Relaxed crystal structures

CaLaAsTe (R3m), relaxed in r2SCAN+rVV10:
{"group": "R3m", "cell": {"a": 4.428, "c": 21.754}, "sites": [["La", "3a", 0, 0, 0], ["As", "3a", 0, 0, 0.7389], ["Ca", "3a", 0, 0, 0.4823], ["Te", "3a", 0, 0, 0.2374]]}

SrLaAsTe (R3m), relaxed in r2SCAN+rVV10:
{"group": "R3m", "cell": {"a": 4.511, "c": 22.515}, "sites": [["La", "3a", 0, 0, 0], ["As", "3a", 0, 0, 0.7348], ["Sr", "3a", 0, 0, 0.4833], ["Te", "3a", 0, 0, 0.2424]]}

CaLaAsTe (P42/mmc), relaxed in r2SCAN+rVV10:
{"group": "P4_2/mmc", "cell": {"a": 8.871, "c": 6.234}, "sites": [["La", "4j", 0.2377, 0, 0], ["As", "4l", 0.2461, 0, 0.5], ["Ca", "4m", 0.2288, 0.5, 0], ["Te", "4k", 0.258, 0.5, 0.5]]}

CaLaAsTe (F-43m), relaxed in r2SCAN+rVV10:
{"group": "F-43m", "cell": {"a": 12.533}, "sites": [["La", "16e", 0.1179, 0.1179, 0.1179], ["As", "16e", 0.8766, 0.8766, 0.8766], ["Te", "16e", 0.3785, 0.3785, 0.3785], ["Ca", "16e", 0.6354, 0.6354, 0.6354]]}

Ca3Mg2As2Te2 (R-3m), relaxed in r2SCAN+rVV10:
{"group": "R-3m", "cell": {"a": 4.393, "c": 43.476}, "sites": [["Ca", "3a", 0, 0, 0], ["Ca", "6c", 0, 0, 0.419], ["Mg", "6c", 0, 0, 0.1885], ["As", "6c", 0, 0, 0.1261], ["Te", "6c", 0, 0, 0.2905]]}

Sr3Mg2As2Te2 (R-3m), relaxed in r2SCAN+rVV10:
{"group": "R-3m", "cell": {"a": 4.52, "c": 45.776}, "sites": [["Sr", "3a", 0, 0, 0], ["Sr", "6c", 0, 0, 0.4204], ["Mg", "6c", 0, 0, 0.1874], ["As", "6c", 0, 0, 0.1286], ["Te", "6c", 0, 0, 0.2898]]}

Sr3Ca2As2Te2 (R-3m), relaxed in r2SCAN+rVV10:
{"group": "R-3m", "cell": {"a": 4.756, "c": 45.92}, "sites": [["Sr", "3a", 0, 0, 0], ["Sr", "6c", 0, 0, 0.4162], ["Ca", "6c", 0, 0, 0.1908], ["As", "6c", 0, 0, 0.1237], ["Te", "6c", 0, 0, 0.2918]]}

Ba3Ca2As2Te2 (R-3m), relaxed in r2SCAN+rVV10:
{"group": "R-3m", "cell": {"a": 4.895, "c": 48.371}, "sites": [["Ba", "3a", 0, 0, 0], ["Ba", "6c", 0, 0, 0.418], ["Ca", "6c", 0, 0, 0.1893], ["As", "6c", 0, 0, 0.1267], ["Te", "6c", 0, 0, 0.2909]]}

KSr7As3Te3 (R3), relaxed in r2SCAN+rVV10:
{"group": "R3", "cell": {"a": 13.583, "c": 8.53}, "sites": [["K", "3a", 0, 0, 0.64], ["Sr", "3a", 0, 0, 0.0928], ["Sr", "9b", 0.8917, 0.2666, 0.6067], ["Sr", "9b", 0.3941, 0.258, 0.1048], ["Te", "9b", 0.8306, 0.041, 0.3941], ["As", "9b", 0.1627, 0.4475, 0.5766]]}

Ca3Mg2As2Te2 (R-3m), relaxed in r2SCAN+rVV10:
{"group": "R-3m", "cell": {"a": 4.396, "c": 86.87}, "sites": [["Ca", "3a", 0, 0, 0], ["Ca", "3b", 0, 0, 0.5], ["Ca", "6c", 0, 0, 0.7095], ["Ca", "6c", 0, 0, 0.4191], ["Mg", "6c", 0, 0, 0.1153], ["Mg", "6c", 0, 0, 0.8038], ["As", "6c", 0, 0, 0.7726], ["As", "6c", 0, 0, 0.1465], ["Te", "6c", 0, 0, 0.3548], ["Te", "6c", 0, 0, 0.0643]]}

Ca3Mg2As2Te2 (P-3m1), relaxed in r2SCAN+rVV10:
{"group": "P-3m1", "cell": {"a": 4.373, "c": 14.707}, "sites": [["Ca", "1a", 0, 0, 0], ["Ca", "2c", 0, 0, 0.2604], ["Te", "2d", "1/3", "2/3", 0.13], ["As", "2d", "1/3", "2/3", 0.62], ["Mg", "2d", "1/3", "2/3", 0.4356]]}
